Relaxed point defects in NaGa5S8 (Cmc21)

Each is one defect in a periodic cell, named by the atoms that it adds and removes. Nearby atoms may have rearranged, and its site needn't be the most stable one. Unless it was free, the lattice is the bulk crystal's, which may come from another functional.

One interstitial Ga atom (Ga41Na8S64, charge +1), relaxed in r2SCAN+rVV10:
113
Lattice="7.2897 -7.2396 0 7.2897 7.2396 0 0 0 23.3577" pbc="T T T"
Na 7.292 -6.232 0.033
Na 3.82 -2.742 0.037
Na 10.76 -2.745 0.034
Na 7.293 4.415 0.104
S 5.467 -4.584 1.599
S 9.116 -4.585 1.599
S 1.825 -0.992 1.6
S 5.486 -0.993 1.592
S 9.097 -0.994 1.596
S 12.755 -0.991 1.598
S 5.413 2.739 1.598
S 9.171 2.739 1.598
Ga 1.861 0.846 2.922
Ga 12.719 0.845 2.921
Ga 5.438 0.866 2.867
Ga 9.143 0.867 2.867
Ga 5.522 -2.79 2.958
Ga 9.062 -2.793 2.96
Ga 5.465 4.482 3.009
Ga 9.117 4.482 3.011
S 7.29 -6.503 4.335
S 7.291 0.764 4.287
S 3.674 -2.866 4.4
S 10.911 -2.866 4.4
S 7.291 -2.684 4.436
S 3.661 0.942 4.367
S 10.92 0.943 4.367
S 7.291 4.561 4.439
Ga 7.291 -4.631 5.672
Ga 3.669 -0.961 5.674
Ga 10.914 -0.961 5.674
Ga 7.291 2.611 5.663
S 5.371 -4.617 6.88
S 9.211 -4.617 6.88
S 1.738 -0.97 6.867
S 5.583 -0.97 6.886
S 9 -0.971 6.885
S 12.844 -0.97 6.869
S 5.371 2.618 6.872
S 9.21 2.616 6.872
Ga 5.463 4.443 8.34
Ga 9.12 4.443 8.338
Ga 5.471 -2.798 8.357
Ga 9.11 -2.797 8.357
Ga 1.825 0.819 8.378
Ga 5.471 0.826 8.385
Ga 9.106 0.825 8.385
Ga 12.755 0.82 8.38
S 7.29 -2.852 9.646
S 3.644 -2.759 9.636
S 10.937 -2.759 9.635
S 7.292 4.395 9.615
S 7.291 -6.372 9.66
S 3.647 0.76 9.665
S 10.932 0.76 9.664
S 7.289 0.883 9.677
Na 7.289 -1.002 11.702
Na 3.64 2.624 11.701
Na 10.934 2.625 11.701
Na 7.29 6.218 11.688
S 5.447 -2.742 13.276
S 9.131 -2.742 13.276
S 1.8 0.88 13.275
S 5.484 0.881 13.279
S 9.092 0.881 13.279
S 12.777 0.881 13.275
S 5.449 4.497 13.276
S 9.128 4.496 13.276
Ga 9.061 -4.55 14.6
Ga 5.516 -4.549 14.6
Ga 1.869 -0.93 14.595
Ga 5.416 -0.93 14.598
Ga 9.161 -0.93 14.598
Ga 12.708 -0.929 14.595
Ga 5.516 2.691 14.602
Ga 9.061 2.69 14.603
S 7.289 -0.826 16.023
S 3.644 2.784 16.03
S 10.933 2.784 16.03
S 7.289 6.416 16.024
S 7.288 -4.651 16.1
S 3.641 -1.039 16.094
S 10.937 -1.039 16.094
S 7.288 2.595 16.106
Ga 7.288 -2.707 17.307
Ga 3.637 0.898 17.307
Ga 10.94 0.899 17.307
Ga 7.289 4.54 17.311
S 5.369 -2.726 18.55
S 9.208 -2.727 18.548
S 1.73 0.889 18.569
S 5.553 0.891 18.557
S 9.024 0.889 18.557
S 12.847 0.89 18.569
S 5.382 4.531 18.576
S 9.195 4.53 18.576
Ga 5.464 -4.53 20.029
Ga 9.111 -4.529 20.028
Ga 5.432 -0.918 20.018
Ga 9.146 -0.919 20.018
Ga 5.432 2.705 20.013
Ga 9.143 2.704 20.013
Ga 1.844 -0.905 20.05
Ga 12.736 -0.905 20.051
S 7.288 -4.484 21.316
S 7.289 -1.066 21.292
S 7.287 2.644 21.292
S 3.639 2.667 21.334
S 10.936 2.668 21.335
S 3.649 -0.857 21.362
S 10.93 -0.857 21.362
S 7.29 6.306 21.353
Ga 7.299 0.573 23.317

One interstitial Ga atom (Ga41Na8S64, charge +2, atomic moments summing to 0.6 μB), relaxed in r2SCAN+rVV10:
113
Lattice="7.2897 -7.2396 0 7.2897 7.2396 0 0 0 23.3577" pbc="T T T"
S 5.412 -4.462 1.475
S 9.167 -4.461 1.475
S 1.795 -0.902 1.529
S 12.784 -0.902 1.529
S 5.483 -0.849 1.572
S 9.096 -0.849 1.572
S 5.488 2.749 1.604
S 9.092 2.749 1.604
Ga 2.035 0.948 2.732
Ga 12.544 0.948 2.732
Ga 5.527 -2.687 2.843
Ga 9.053 -2.687 2.843
Ga 5.464 0.939 2.913
Ga 9.116 0.938 2.913
Ga 5.442 4.568 2.879
Ga 9.138 4.568 2.879
S 7.29 -6.183 4.056
S 3.674 -2.826 4.316
S 10.906 -2.826 4.316
S 7.29 -2.579 4.36
S 7.29 0.841 4.377
S 3.65 1.013 4.395
S 10.929 1.014 4.395
S 7.29 4.646 4.438
Ga 3.788 -0.946 5.575
Ga 10.791 -0.946 5.575
Ga 7.29 -4.471 5.659
Ga 7.29 2.667 5.74
Ga 7.29 6.677 5.84
S 5.37 -4.566 6.872
S 9.21 -4.566 6.872
S 5.622 -0.954 6.897
S 8.958 -0.953 6.897
S 5.36 2.654 6.921
S 9.219 2.654 6.921
S 2.003 -1.019 7.043
S 12.577 -1.019 7.043
Ga 5.48 -2.759 8.398
Ga 9.1 -2.759 8.398
Ga 5.482 0.819 8.417
Ga 9.099 0.819 8.417
Ga 1.858 0.953 8.446
Ga 12.722 0.953 8.446
Ga 5.431 4.315 8.534
Ga 9.148 4.315 8.534
S 7.29 -6.4 9.646
S 7.29 -2.831 9.685
S 3.697 -2.723 9.741
S 10.882 -2.723 9.741
S 3.67 0.829 9.712
S 10.91 0.83 9.712
S 7.29 0.908 9.704
S 7.29 4.458 9.73
Na 7.291 -0.957 11.819
Na 3.637 2.666 11.854
Na 10.944 2.666 11.855
Na 7.291 6.317 11.864
S 5.449 4.538 13.249
S 9.134 4.538 13.249
S 5.452 -2.701 13.254
S 9.131 -2.701 13.254
S 1.805 0.918 13.254
S 5.489 0.918 13.25
S 9.094 0.918 13.251
S 12.777 0.918 13.254
Ga 5.528 -4.508 14.591
Ga 9.055 -4.508 14.591
Ga 1.884 -0.892 14.59
Ga 5.414 -0.888 14.589
Ga 9.169 -0.889 14.589
Ga 12.699 -0.892 14.59
Ga 5.527 2.73 14.587
Ga 9.056 2.73 14.588
S 7.291 -0.788 15.991
S 3.647 2.83 15.989
S 10.936 2.83 15.989
S 7.291 6.449 15.989
S 7.291 -4.611 16.078
S 3.647 -0.991 16.075
S 10.935 -0.991 16.075
S 7.291 2.63 16.075
Ga 7.291 -2.661 17.296
Ga 3.647 0.957 17.295
Ga 10.936 0.957 17.295
Ga 7.291 4.577 17.297
S 5.365 -2.669 18.508
S 9.218 -2.668 18.508
S 1.722 0.949 18.511
S 12.86 0.949 18.511
S 5.572 0.952 18.51
S 9.011 0.951 18.511
S 5.368 4.57 18.515
S 9.214 4.57 18.515
Ga 5.468 -4.478 19.979
Ga 9.114 -4.478 19.979
Ga 1.825 -0.859 19.985
Ga 5.47 -0.859 19.979
Ga 9.113 -0.859 19.98
Ga 12.758 -0.859 19.985
Ga 5.471 2.76 19.985
Ga 9.112 2.759 19.985
S 7.291 -4.399 21.271
S 7.291 -0.929 21.275
S 3.649 -0.779 21.276
S 10.934 -0.779 21.276
S 3.646 2.695 21.275
S 10.936 2.695 21.276
S 7.292 2.836 21.281
S 7.291 6.314 21.279
Na 7.289 -6.262 23.196
Na 3.643 -2.654 23.199
Na 10.936 -2.654 23.198
Na 7.289 0.95 23.205

S in place of one Na atom (Ga40Na7S65, charge +1), loosely relaxed in r2SCAN+rVV10:
112
Lattice="7.2897 -7.2396 0 7.2897 7.2396 0 0 0 23.3577" pbc="T T T"
Na 7.292 0.949 0.126
Na 3.65 -2.676 0.181
Na 10.933 -2.676 0.18
S 5.477 -4.493 1.509
S 9.106 -4.489 1.508
S 1.779 -0.958 1.503
S 12.807 -0.963 1.502
S 5.449 2.698 1.55
S 5.491 -0.912 1.553
S 9.093 -0.91 1.552
S 9.134 2.7 1.55
Ga 1.843 0.893 2.771
Ga 12.742 0.889 2.77
Ga 5.52 -2.732 2.888
Ga 9.062 -2.73 2.889
Ga 5.407 0.892 2.889
Ga 9.179 0.894 2.888
Ga 5.522 4.514 2.884
Ga 9.06 4.518 2.883
S 7.292 -6.442 4.232
S 3.641 -2.824 4.297
S 10.941 -2.825 4.298
S 7.294 0.789 4.292
S 3.605 0.992 4.32
S 10.982 0.994 4.32
S 7.291 -2.631 4.379
S 7.291 4.607 4.377
Ga 7.292 -4.591 5.577
Ga 3.63 -0.931 5.576
Ga 10.954 -0.93 5.576
Ga 7.292 2.662 5.597
S 5.375 -4.574 6.819
S 9.208 -4.574 6.819
S 1.723 -0.935 6.826
S 5.551 -0.931 6.811
S 9.034 -0.93 6.811
S 12.86 -0.933 6.826
S 5.372 2.672 6.824
S 9.212 2.672 6.824
Ga 5.469 -2.751 8.279
Ga 9.115 -2.751 8.279
Ga 1.823 0.868 8.31
Ga 5.465 0.865 8.304
Ga 9.118 0.865 8.305
Ga 12.76 0.869 8.311
Ga 5.47 4.489 8.292
Ga 9.115 4.488 8.293
S 7.292 -6.31 9.609
S 7.293 -2.803 9.574
S 3.651 -2.701 9.584
S 10.934 -2.701 9.583
S 3.646 0.803 9.606
S 10.937 0.803 9.607
S 7.291 0.923 9.595
S 7.292 4.426 9.591
Na 7.29 -0.955 11.583
Na 3.651 2.676 11.589
Na 10.928 2.676 11.59
Na 7.29 6.286 11.589
S 5.451 -2.698 13.299
S 9.128 -2.698 13.299
S 1.81 0.924 13.297
S 5.486 0.923 13.304
S 9.092 0.924 13.302
S 12.77 0.924 13.298
S 5.452 4.544 13.3
S 9.128 4.545 13.301
Ga 5.509 -4.507 14.611
Ga 9.072 -4.507 14.611
Ga 1.871 -0.883 14.611
Ga 5.426 -0.888 14.612
Ga 9.153 -0.887 14.611
Ga 12.708 -0.884 14.611
Ga 5.515 2.736 14.613
Ga 9.064 2.736 14.613
S 7.29 -4.618 16.121
S 3.65 -0.998 16.125
S 10.929 -0.998 16.125
S 7.29 -0.789 16.064
S 7.29 2.634 16.129
S 3.65 2.841 16.062
S 10.929 2.841 16.06
S 7.29 6.465 16.056
Ga 7.29 -2.683 17.316
Ga 3.687 0.947 17.306
Ga 10.891 0.948 17.305
Ga 7.289 4.582 17.316
S 5.391 -2.679 18.614
S 9.188 -2.68 18.616
S 1.754 0.943 18.576
S 5.569 0.945 18.619
S 9.009 0.943 18.619
S 12.825 0.941 18.575
S 5.392 4.567 18.616
S 9.186 4.567 18.616
Ga 5.309 -4.503 20.016
Ga 9.266 -4.503 20.02
Ga 1.983 -0.85 20.02
Ga 12.6 -0.85 20.022
Ga 5.48 -0.86 20.099
Ga 9.096 -0.86 20.1
Ga 5.484 2.748 20.101
Ga 9.096 2.747 20.1
S 7.286 -4.528 21.314
S 7.292 6.403 21.311
S 7.287 -1.015 21.403
S 3.677 -0.81 21.419
S 10.902 -0.811 21.416
S 3.674 2.699 21.413
S 10.904 2.698 21.414
S 7.291 2.904 21.406
S 7.286 -6.3 22.409

S in place of one Na atom (Ga40Na7S65, charge -1), relaxed in r2SCAN+rVV10:
112
Lattice="7.2897 -7.2396 0 7.2897 7.2396 0 0 0 23.3577" pbc="T T T"
Na 3.629 -2.628 0.043
Na 10.909 -2.637 0.016
S 9.084 -4.555 1.548
S 5.432 -4.597 1.577
S 12.763 -1.129 1.649
S 1.742 -1.022 1.555
S 5.48 -1.025 1.608
S 9.065 -0.982 1.605
S 5.41 2.591 1.629
S 9.11 2.637 1.604
Ga 1.814 0.836 2.8
Ga 12.726 0.778 2.813
Ga 5.469 -2.843 2.935
Ga 9.038 -2.81 2.921
Ga 5.394 0.778 2.928
Ga 9.151 0.824 2.92
Ga 9.03 4.458 2.922
Ga 5.447 4.374 3.007
S 7.281 -6.53 4.292
S 3.6 -2.903 4.366
S 10.861 -2.929 4.412
S 7.255 -2.713 4.425
S 7.28 0.701 4.35
S 3.588 0.906 4.367
S 10.954 0.909 4.371
S 7.27 4.506 4.45
Ga 7.271 -4.669 5.605
Ga 3.603 -1.003 5.618
Ga 10.914 -1.002 5.621
Ga 7.284 2.572 5.646
S 5.363 -4.642 6.87
S 9.177 -4.649 6.874
S 1.702 -1.002 6.882
S 5.522 -0.994 6.866
S 9.005 -0.995 6.878
S 12.826 -0.996 6.875
S 5.361 2.6 6.878
S 9.198 2.593 6.886
Ga 5.454 -2.819 8.325
Ga 9.089 -2.825 8.327
Ga 5.454 4.423 8.337
Ga 9.091 4.417 8.339
Ga 1.795 0.8 8.364
Ga 5.434 0.797 8.361
Ga 9.091 0.797 8.37
Ga 12.726 0.801 8.362
S 7.271 -2.853 9.628
S 3.631 -2.764 9.621
S 10.914 -2.768 9.62
S 7.273 4.378 9.639
S 7.261 -6.375 9.655
S 3.616 0.753 9.662
S 10.91 0.752 9.668
S 7.26 0.861 9.651
Na 7.345 -0.992 11.669
Na 3.666 2.65 11.672
Na 10.943 2.656 11.671
Na 7.347 6.252 11.668
S 5.473 -2.609 13.216
S 1.843 0.962 13.241
S 5.548 1.021 13.22
S 12.824 1.021 13.21
S 5.482 4.642 13.22
S 9.178 -2.653 13.256
S 9.129 0.962 13.263
S 9.181 4.573 13.253
Ga 5.462 -0.794 14.542
Ga 12.757 -0.781 14.546
Ga 9.099 -4.468 14.577
Ga 5.551 -4.415 14.55
Ga 1.923 -0.845 14.571
Ga 9.202 -0.845 14.594
Ga 5.574 2.834 14.551
Ga 9.112 2.772 14.595
S 7.304 -4.538 16.05
S 3.709 -0.931 16.045
S 7.312 -0.73 15.979
S 3.698 2.892 15.959
S 10.987 2.899 15.999
S 7.338 6.536 15.968
S 11.006 -0.891 16.052
S 7.326 2.733 16.068
Ga 7.265 -2.605 17.302
Ga 3.72 1.014 17.27
Ga 11.001 1.032 17.331
Ga 7.335 4.683 17.305
S 9.247 -2.464 18.393
S 5.62 0.918 18.51
S 1.816 1.132 18.468
S 9.064 1.118 18.512
S 5.389 4.547 18.471
S 5.414 -2.739 18.599
S 12.901 0.916 18.594
S 9.183 4.808 18.608
Ga 9.333 -4.252 19.886
Ga 5.363 -0.866 20.011
Ga 12.563 -0.908 20.003
Ga 8.986 -0.76 19.961
Ga 5.634 2.766 19.96
Ga 9.267 2.919 19.999
Ga 1.721 -0.555 20.111
Ga 5.686 -4.562 20.179
S 3.828 2.835 21.224
S 7.634 -4.451 21.25
S 7.194 -0.868 21.282
S 3.581 -0.705 21.346
S 10.754 -0.745 21.287
S 11.051 2.804 21.32
S 7.428 2.904 21.276
S 7.042 6.284 21.465
S 13.468 0.565 22.441
Na 7.267 1.007 23.354

S in place of one Na atom (Ga40Na7S65, charge -3), loosely relaxed in r2SCAN+rVV10:
112
Lattice="7.2897 -7.2396 0 7.2897 7.2396 0 0 0 23.3577" pbc="T T T"
Na 3.649 -2.652 0.017
Na 10.931 -2.65 0.016
Na 7.292 0.921 0.236
S 7.284 -6.286 0.36
S 5.121 -4.267 1.627
S 9.461 -4.269 1.625
S 2.027 -1.204 1.628
S 12.559 -1.21 1.626
S 5.53 -0.883 1.704
S 9.054 -0.882 1.703
S 5.538 2.637 1.719
S 9.044 2.641 1.718
Ga 1.413 0.915 2.106
Ga 13.159 0.913 2.111
Ga 5.442 -2.661 3.054
Ga 9.137 -2.662 3.052
Ga 5.358 0.876 3.067
Ga 9.224 0.878 3.065
Ga 5.442 4.415 3.077
Ga 9.137 4.418 3.077
S 7.291 -6.453 4.052
S 3.566 0.993 4.411
S 11.019 0.992 4.407
S 7.29 -2.658 4.477
S 7.292 0.746 4.457
S 7.29 4.58 4.512
S 3.67 -2.843 4.58
S 10.909 -2.845 4.58
Ga 7.292 -4.695 5.489
Ga 3.626 -0.837 5.633
Ga 10.957 -0.837 5.631
Ga 7.292 2.629 5.675
S 5.422 -4.616 6.88
S 9.161 -4.617 6.881
S 1.713 -0.92 6.934
S 5.549 -0.93 6.93
S 9.034 -0.929 6.928
S 12.869 -0.92 6.934
S 5.38 2.66 6.948
S 9.204 2.66 6.948
Ga 5.48 -2.779 8.311
Ga 9.102 -2.778 8.31
Ga 5.465 0.849 8.399
Ga 9.116 0.849 8.399
Ga 1.806 0.867 8.389
Ga 12.775 0.868 8.389
Ga 5.473 4.494 8.358
Ga 9.111 4.495 8.358
S 7.291 -2.817 9.637
S 3.665 -2.722 9.64
S 10.918 -2.722 9.638
S 7.29 -6.292 9.722
S 3.633 0.785 9.698
S 10.949 0.785 9.698
S 7.291 0.936 9.708
S 7.292 4.43 9.676
Na 7.29 -0.977 11.611
Na 3.632 2.677 11.616
Na 10.949 2.677 11.616
Na 7.29 6.283 11.627
S 5.45 -2.693 13.214
S 9.132 -2.693 13.214
S 1.798 0.929 13.225
S 5.484 0.93 13.21
S 9.097 0.93 13.209
S 12.784 0.93 13.225
S 5.446 4.554 13.212
S 9.134 4.554 13.212
Ga 5.515 -4.498 14.549
Ga 9.066 -4.498 14.548
Ga 1.871 -0.88 14.548
Ga 5.42 -0.879 14.536
Ga 9.161 -0.878 14.535
Ga 12.71 -0.879 14.548
Ga 5.513 2.741 14.534
Ga 9.067 2.741 14.534
S 7.291 -0.782 15.944
S 7.291 -4.588 16.031
S 3.652 -0.97 16.024
S 10.929 -0.97 16.024
S 7.29 2.638 16.012
S 3.651 2.829 15.953
S 10.929 2.83 15.953
S 7.29 6.445 15.958
Ga 7.29 -2.648 17.277
Ga 3.659 0.961 17.287
Ga 10.922 0.962 17.286
Ga 7.29 4.565 17.274
S 5.367 -2.642 18.459
S 9.214 -2.642 18.459
S 12.839 0.95 18.455
S 1.742 0.952 18.455
S 5.578 0.956 18.488
S 9.003 0.955 18.487
S 5.368 4.543 18.458
S 9.213 4.543 18.458
Ga 5.493 -4.469 19.96
Ga 9.088 -4.468 19.961
Ga 1.802 -0.871 19.958
Ga 5.466 -0.858 19.985
Ga 9.112 -0.859 19.985
Ga 12.781 -0.871 19.959
Ga 5.475 2.767 19.992
Ga 9.108 2.767 19.991
S 7.29 -4.467 21.223
S 3.639 -0.817 21.24
S 10.942 -0.817 21.237
S 3.638 2.731 21.236
S 10.943 2.73 21.237
S 7.292 6.382 21.218
S 7.289 -0.887 21.269
S 7.292 2.792 21.283

S in place of one Na atom (Ga40Na7S65, charge +2, atomic moments summing to 0.7 μB), loosely relaxed in r2SCAN+rVV10:
112
Lattice="7.2897 -7.2396 0 7.2897 7.2396 0 0 0 23.3577" pbc="T T T"
Na 7.292 0.946 0.049
Na 3.649 -2.67 0.108
Na 10.934 -2.669 0.108
S 5.484 -4.495 1.524
S 9.099 -4.495 1.524
S 1.769 -0.957 1.525
S 12.815 -0.957 1.525
S 5.489 -0.917 1.568
S 9.094 -0.917 1.569
S 5.443 2.702 1.565
S 9.141 2.702 1.565
Ga 1.836 0.893 2.806
Ga 12.747 0.893 2.806
Ga 5.515 -2.735 2.914
Ga 9.068 -2.734 2.914
Ga 5.411 0.891 2.906
Ga 9.172 0.891 2.906
Ga 5.515 4.516 2.91
Ga 9.068 4.516 2.91
S 7.292 -6.448 4.259
S 3.644 -2.825 4.318
S 10.939 -2.824 4.318
S 7.292 0.79 4.303
S 3.607 0.992 4.332
S 10.977 0.992 4.332
S 7.291 -2.626 4.391
S 7.292 4.604 4.388
Ga 7.291 -4.586 5.593
Ga 3.627 -0.927 5.598
Ga 10.956 -0.927 5.598
Ga 7.292 2.663 5.615
S 5.374 -4.571 6.824
S 9.208 -4.571 6.824
S 1.718 -0.932 6.835
S 5.552 -0.926 6.818
S 9.031 -0.926 6.818
S 12.865 -0.931 6.836
S 5.369 2.674 6.83
S 9.215 2.673 6.83
Ga 5.47 -2.747 8.283
Ga 9.115 -2.747 8.283
Ga 1.822 0.873 8.318
Ga 5.464 0.868 8.311
Ga 9.119 0.868 8.312
Ga 12.762 0.873 8.318
Ga 5.47 4.49 8.3
Ga 9.115 4.49 8.3
S 7.292 -6.314 9.622
S 7.292 -2.788 9.585
S 3.653 -2.707 9.593
S 10.932 -2.707 9.593
S 3.645 0.813 9.616
S 10.938 0.813 9.616
S 7.292 0.915 9.606
S 7.292 4.435 9.601
Na 7.289 -0.951 11.657
Na 3.649 2.677 11.658
Na 10.93 2.677 11.658
Na 7.289 6.287 11.663
S 5.451 -2.702 13.291
S 9.128 -2.701 13.291
S 1.811 0.921 13.29
S 5.485 0.921 13.291
S 9.094 0.921 13.291
S 12.768 0.921 13.29
S 5.451 4.543 13.291
S 9.128 4.543 13.291
Ga 5.511 -4.51 14.607
Ga 9.069 -4.51 14.606
Ga 1.875 -0.885 14.607
Ga 5.424 -0.889 14.604
Ga 9.155 -0.889 14.605
Ga 12.705 -0.885 14.607
Ga 5.52 2.734 14.605
Ga 9.059 2.734 14.605
S 3.653 2.84 16.047
S 10.927 2.84 16.047
S 7.29 6.465 16.045
S 7.29 -4.621 16.114
S 3.653 -0.999 16.116
S 10.927 -0.999 16.116
S 7.289 -0.79 16.051
S 7.29 2.633 16.121
Ga 7.289 -2.683 17.303
Ga 3.691 0.949 17.294
Ga 10.888 0.948 17.293
Ga 7.29 4.583 17.303
S 5.385 -2.678 18.594
S 9.194 -2.679 18.594
S 1.753 0.942 18.56
S 5.577 0.941 18.603
S 9.002 0.942 18.603
S 12.825 0.942 18.56
S 5.385 4.562 18.595
S 9.194 4.562 18.595
Ga 5.308 -4.5 19.993
Ga 9.271 -4.5 19.994
Ga 1.981 -0.855 19.994
Ga 12.598 -0.855 19.994
Ga 5.481 -0.864 20.075
Ga 9.098 -0.864 20.075
Ga 5.483 2.747 20.076
Ga 9.096 2.747 20.076
S 7.29 -4.527 21.292
S 7.289 6.397 21.29
S 7.29 -1.031 21.385
S 3.675 -0.804 21.396
S 10.904 -0.804 21.396
S 3.675 2.694 21.396
S 10.904 2.694 21.395
S 7.289 2.914 21.387
S 7.289 -6.303 22.373

S in place of one Na atom (Ga40Na7S65, charge -2, atomic moments summing to 0.7 μB), relaxed in r2SCAN+rVV10:
112
Lattice="7.2897 -7.2396 0 7.2897 7.2396 0 0 0 23.3577" pbc="T T T"
Na 3.654 -2.66 0.004
Na 10.927 -2.659 0.003
Na 7.293 0.936 0.142
S 7.279 -6.333 0.596
S 5.248 -4.297 1.587
S 9.336 -4.292 1.584
S 1.978 -1.18 1.594
S 12.601 -1.187 1.6
S 5.525 -0.891 1.653
S 9.06 -0.887 1.655
S 5.5 2.635 1.66
S 9.084 2.642 1.66
Ga 1.547 0.898 2.377
Ga 13.017 0.89 2.393
Ga 5.457 -2.657 3.018
Ga 9.124 -2.655 3.018
Ga 5.37 0.872 3.007
Ga 9.211 0.877 3.006
Ga 5.459 4.401 3.027
Ga 9.12 4.41 3.025
S 7.292 -6.457 4.172
S 3.528 0.978 4.319
S 11.057 0.978 4.318
S 7.292 0.765 4.407
S 3.66 -2.841 4.506
S 10.919 -2.843 4.508
S 7.29 -2.643 4.46
S 7.29 4.574 4.467
Ga 7.292 -4.643 5.548
Ga 3.605 -0.849 5.602
Ga 10.978 -0.85 5.602
Ga 7.292 2.637 5.662
S 5.399 -4.602 6.865
S 9.184 -4.603 6.866
S 1.709 -0.919 6.902
S 5.532 -0.917 6.877
S 9.051 -0.917 6.877
S 12.873 -0.918 6.902
S 5.369 2.662 6.9
S 9.215 2.662 6.9
Ga 5.472 -2.76 8.291
Ga 9.11 -2.761 8.29
Ga 5.471 4.492 8.333
Ga 9.114 4.492 8.333
Ga 1.808 0.87 8.375
Ga 5.464 0.856 8.369
Ga 9.118 0.857 8.369
Ga 12.773 0.871 8.375
S 7.291 -2.788 9.598
S 3.661 -2.722 9.614
S 10.923 -2.722 9.612
S 7.293 4.436 9.64
S 7.291 -6.292 9.695
S 3.639 0.794 9.667
S 10.943 0.794 9.668
S 7.291 0.927 9.667
Na 7.29 -0.97 11.627
Na 3.642 2.673 11.628
Na 10.938 2.673 11.629
Na 7.29 6.283 11.639
S 5.446 -2.692 13.222
S 9.135 -2.692 13.222
S 1.802 0.929 13.223
S 5.488 0.93 13.215
S 9.093 0.93 13.215
S 12.779 0.929 13.223
S 5.446 4.55 13.222
S 9.135 4.551 13.222
Ga 5.419 -0.877 14.548
Ga 9.161 -0.877 14.548
Ga 5.515 2.738 14.548
Ga 9.066 2.738 14.548
Ga 5.516 -4.501 14.554
Ga 9.065 -4.501 14.554
Ga 1.871 -0.878 14.555
Ga 12.71 -0.878 14.554
S 7.291 -4.591 16.042
S 3.648 -0.977 16.038
S 10.933 -0.976 16.038
S 7.29 -0.787 15.962
S 7.291 2.644 16.033
S 3.648 2.835 15.965
S 10.933 2.835 15.965
S 7.291 6.448 15.97
Ga 7.29 -2.654 17.294
Ga 3.65 0.961 17.289
Ga 10.931 0.961 17.29
Ga 7.291 4.574 17.292
S 5.373 -2.662 18.5
S 9.208 -2.662 18.5
S 1.74 0.95 18.493
S 5.567 0.953 18.501
S 9.014 0.953 18.501
S 12.842 0.95 18.493
S 5.372 4.562 18.494
S 9.21 4.562 18.494
Ga 5.488 -4.479 20.003
Ga 9.093 -4.479 20.003
Ga 1.808 -0.862 19.999
Ga 5.472 -0.859 19.999
Ga 9.11 -0.859 19.999
Ga 12.773 -0.863 19.999
Ga 5.476 2.766 19.999
Ga 9.106 2.766 20
S 7.29 -4.473 21.272
S 7.291 -0.901 21.291
S 3.649 -0.808 21.27
S 10.932 -0.808 21.27
S 3.65 2.726 21.267
S 10.931 2.726 21.268
S 7.291 2.795 21.297
S 7.291 6.356 21.259

S in place of one Ga atom (Ga39Na8S65, charge +1), loosely relaxed in r2SCAN+rVV10:
112
Lattice="7.2897 -7.2396 0 7.2897 7.2396 0 0 0 23.3577" pbc="T T T"
Na 3.623 -2.623 0.06
Na 7.296 0.877 0.054
Na 7.308 -6.393 0.186
Na 10.922 -2.581 0.175
S 5.447 2.705 1.549
S 5.45 -4.542 1.55
S 9.133 -4.536 1.572
S 1.813 -0.917 1.583
S 5.483 -0.921 1.556
S 9.08 -0.918 1.578
S 12.779 -0.916 1.581
S 9.128 2.699 1.555
Ga 5.519 -2.734 2.892
Ga 9.053 -2.729 2.917
Ga 1.883 0.893 2.919
Ga 5.415 0.891 2.89
Ga 9.163 0.898 2.904
Ga 12.699 0.899 2.91
Ga 5.525 4.502 2.907
Ga 9.061 4.498 2.903
S 7.288 -6.442 4.311
S 3.649 -2.829 4.305
S 10.936 -2.827 4.31
S 7.286 0.798 4.303
S 7.281 -2.633 4.39
S 3.656 0.99 4.391
S 10.932 0.993 4.391
S 7.292 4.604 4.388
Ga 7.286 -4.573 5.634
Ga 3.65 -0.957 5.627
Ga 10.936 -0.953 5.629
Ga 7.289 2.664 5.631
S 5.367 -4.564 6.847
S 9.209 -4.564 6.842
S 1.728 -0.945 6.839
S 5.567 -0.944 6.845
S 9.015 -0.944 6.842
S 12.855 -0.944 6.843
S 5.37 2.676 6.845
S 9.209 2.676 6.843
Ga 5.47 -2.754 8.33
Ga 9.111 -2.754 8.327
Ga 1.824 0.864 8.326
Ga 5.465 0.866 8.329
Ga 9.114 0.866 8.327
Ga 12.756 0.864 8.329
Ga 5.47 4.486 8.329
Ga 9.11 4.486 8.327
S 7.291 -6.322 9.613
S 7.292 -2.813 9.618
S 3.644 -2.701 9.613
S 10.935 -2.701 9.613
S 3.643 0.808 9.616
S 10.935 0.806 9.616
S 7.291 0.92 9.613
S 7.29 4.43 9.618
Na 7.311 -0.946 11.632
Na 3.633 2.673 11.637
Na 10.933 2.672 11.632
Na 7.289 6.294 11.641
S 5.452 -2.711 13.204
S 5.481 0.947 13.204
S 9.107 0.93 13.243
S 12.783 0.926 13.248
S 9.12 4.54 13.249
S 9.135 -2.696 13.265
S 1.802 0.918 13.269
S 5.446 4.548 13.251
Ga 5.412 -0.88 14.495
Ga 5.517 -4.496 14.559
Ga 9.065 -4.506 14.584
Ga 1.87 -0.899 14.578
Ga 9.16 -0.873 14.57
Ga 12.711 -0.88 14.567
Ga 5.513 2.733 14.562
Ga 9.063 2.734 14.571
S 7.254 -0.739 15.946
S 3.68 -1.029 16.032
S 3.653 2.813 16.008
S 10.935 2.844 16
S 7.287 6.43 16.015
S 7.279 -4.58 16.074
S 10.94 -0.963 16.075
S 7.287 2.622 16.072
Ga 7.314 -2.606 17.235
Ga 3.616 0.901 17.245
Ga 10.914 0.976 17.295
Ga 7.308 4.546 17.301
S 9.256 -2.475 18.348
S 1.668 0.755 18.369
S 5.414 -2.67 18.543
S 5.52 0.93 18.549
S 12.853 0.929 18.548
S 9.025 0.999 18.593
S 9.203 4.514 18.592
S 5.368 4.564 18.557
Ga 5.473 -4.483 19.943
Ga 1.824 -0.863 19.982
Ga 5.456 -0.872 20.04
Ga 9.094 -0.876 19.971
Ga 5.491 2.741 19.958
Ga 12.747 -0.869 20.05
Ga 9.125 2.753 20.096
S 9.148 -4.495 20.152
S 7.287 -0.989 21.31
S 10.908 -0.926 21.306
S 3.629 -0.76 21.319
S 7.297 6.431 21.31
S 7.512 -4.432 21.353
S 3.478 2.659 21.384
S 11.03 2.711 21.358
S 7.227 2.794 21.366
